Relaxed point defects in La6Ge2SbTe3 (C2/m)

Each is one defect in a periodic cell, named by the atoms that it adds and removes. Nearby atoms may have rearranged, and its site needn't be the most stable one. Unless it was free, the lattice is the bulk crystal's, which may come from another functional.

One La vacancy (Ge8La23Sb4Te12), relaxed in r2SCAN+rVV10:
47
Lattice="-7.747 -2.2579 -8.8705 -9.9209 6.7737 0.0137 -9.9209 24.8369 0.0137" pbc="T T T"
La -14.602 4.5 -7.977
La -24.516 24.864 -7.966
La -14.57 9.025 -7.931
La -14.581 13.549 -7.936
Te -11.356 4.523 -7.394
Te -11.366 9.034 -7.388
Te -21.282 20.319 -7.365
Te -21.293 24.832 -7.373
La -8.122 0.003 -6.653
La -18.027 20.321 -6.692
La -18.05 11.288 -6.6
La -18.052 15.808 -6.636
Ge -15.077 6.789 -5.912
Ge -15.069 11.294 -5.896
Ge -15.07 15.801 -5.892
Ge -15.084 20.311 -5.915
La -12.085 6.734 -5.011
La -12.106 11.279 -5.033
La -12.124 15.816 -5.045
La -21.998 27.141 -4.998
Te -8.822 2.275 -4.425
Te -8.822 6.758 -4.426
Te -8.83 11.292 -4.418
Te -18.783 22.578 -4.414
La -5.576 2.262 -3.797
La -15.507 13.533 -3.784
La -15.467 18.081 -3.812
La -15.518 22.579 -3.804
Ge -12.496 9.024 -2.951
Ge -12.687 22.577 -3
Ge -12.499 13.553 -2.947
Ge -12.503 18.071 -2.948
La -9.529 8.965 -2.2
La -9.542 13.547 -2.202
La -9.525 18.134 -2.198
Te -6.261 4.518 -1.472
Te -6.293 9.043 -1.476
Te -16.23 20.314 -1.448
Te -16.223 24.838 -1.447
La -3.09 4.503 -0.914
La -12.997 15.819 -0.908
La -12.961 20.369 -0.92
La -12.955 24.789 -0.92
Sb -9.91 6.758 0.002
Sb -9.91 11.293 0.005
Sb -9.914 15.805 0.007
Sb -9.917 20.334 0.005

One Te vacancy (Ge8La24Sb4Te11), relaxed in r2SCAN+rVV10:
47
Lattice="-7.747 -2.2579 -8.8705 -9.9209 6.7737 0.0137 -9.9209 24.8369 0.0137" pbc="T T T"
Sb -17.634 4.518 -8.85
Sb -17.687 9.039 -8.851
Sb -17.687 13.538 -8.852
Sb -17.668 18.063 -8.856
La -14.584 4.515 -7.926
La -14.581 9.019 -7.942
La -14.581 13.556 -7.945
La -24.499 24.841 -7.924
Te -11.366 9.003 -7.387
Te -21.282 20.321 -7.372
Te -21.279 24.867 -7.373
La -8.124 0.005 -6.648
La -17.994 11.289 -6.621
La -18.045 15.803 -6.638
La -18.047 20.319 -6.635
Ge -15.067 6.766 -5.898
Ge -15.1 11.287 -5.902
Ge -15.079 15.809 -5.898
Ge -15.068 20.329 -5.897
La -12.108 11.29 -5.056
La -12.112 15.804 -5.057
La -12.127 6.797 -5.005
La -22.048 27.072 -4.992
Te -8.847 2.265 -4.437
Te -8.848 6.766 -4.44
Te -8.837 11.288 -4.429
Te -18.757 22.581 -4.416
La -5.567 2.255 -3.812
La -15.48 13.554 -3.802
La -15.493 18.06 -3.807
La -15.479 22.579 -3.794
Ge -12.51 22.58 -2.952
Ge -12.508 9.033 -2.947
Ge -12.518 13.545 -2.945
Ge -12.508 18.063 -2.946
La -9.532 9.032 -2.208
La -9.558 13.547 -2.208
La -9.53 18.065 -2.201
La -19.469 29.352 -2.197
Te -6.3 4.527 -1.463
Te -6.299 9.022 -1.462
Te -16.23 20.317 -1.454
Te -16.221 24.84 -1.455
La -3.084 4.487 -0.965
La -13.005 15.836 -0.95
La -13.009 20.326 -0.888
La -12.997 24.834 -0.885
